Relaxed structures: TiAlBr6

In TiAlBr6, a fraction x of the Br atoms was replaced by Cl. Every composition used one cell of 8 atoms with 6 of these sites, and the atoms and the lattice relaxed.

TiAlBr5Cl (P1), spin-polarized, relaxed in PBEsol:
8
Lattice="3.1802 1.7581 5.6599 -3.1779 1.7526 5.6603 -0.0035 -3.6629 5.7093" pbc="T T T"
Br 1.077 1.706 7.043
Br 0.989 -1.883 7.098
Br -2.132 -0.01 7.107
Ti -0.017 -0.048 8.532
Br 2.105 -0.139 9.95
Cl -0.895 1.747 9.947
Br -1.102 -1.857 9.967
Al -0.027 3.463 11.281

TiAlBr2Cl4 (P-1), spin-polarized, relaxed in PBEsol:
{"group": "P-1", "cell": {"a": 5.999, "b": 6.184, "c": 6.502, "alpha": 117.64, "beta": 90.13, "gamma": 118.85}, "sites": [["Al", "1a", 0, 0, 0], ["Br", "2i", 0.0803, 0.4954, 0.2476], ["Cl", "2i", 0.2531, 0.1491, 0.7619], ["Cl", "2i", 0.3885, 0.1491, 0.2528], ["Ti", "1f", 0.5, 0, 0.5]]}

TiAlBrCl5 (P1), spin-polarized, relaxed in PBEsol:
8
Lattice="3.0146 1.7439 5.4163 -3.0649 1.691 5.4616 -0.0708 -3.4992 5.4598" pbc="T T T"
Al 2.964 1.747 5.45
Cl 0.823 -1.762 6.755
Cl -2.059 0.088 6.827
Cl 1.052 1.656 6.765
Ti -0.046 -0.006 8.152
Cl 1.924 -0.13 9.532
Br -1.113 -1.795 9.556
Cl -0.955 1.721 9.562

TiAlCl6 (R-3), spin-polarized, relaxed in PBEsol:
{"group": "R-3", "cell": {"a": 5.977, "c": 16.158}, "sites": [["Al", "3a", 0, 0, 0], ["Cl", "18f", 0.0055, 0.6542, 0.7486], ["Ti", "3b", 0, 0, 0.5]]}
